Relaxed surfaces of BaSrAs (R-3m)

Miller indices refer to the conventional cell with roughly a = 4.7 Å, c = 47.0 Å. A slab's termination, or an adsorbate's site, needn't be the most stable one. Unless it was free, the lattice is the bulk crystal's, which may come from another functional.

A (0001) slab (2 As, 2 Ba and 2 Sr atoms), relaxed in r2SCAN+rVV10:
6
Lattice="4.6284 0 0 -2.3142 4.0083 0 0 0 26.6562" pbc="T T F"
Ba 0 0 7.993
As 2.314 1.336 9.664
Sr 0 2.672 11.342
Sr 2.314 1.336 15.314
As 0 2.672 16.992
Ba 0 0 18.663

A (0001) slab (2 As, 2 Ba and 2 Sr atoms), relaxed in r2SCAN+rVV10:
6
Lattice="4.6284 0 0 -2.3142 4.0083 0 0 0 27.179" pbc="T T F"
Sr 0 0 8.037
As 2.314 1.336 9.498
Ba 0 2.672 11.372
Ba 2.314 1.336 15.807
As 0 2.672 17.681
Sr 0 0 19.142
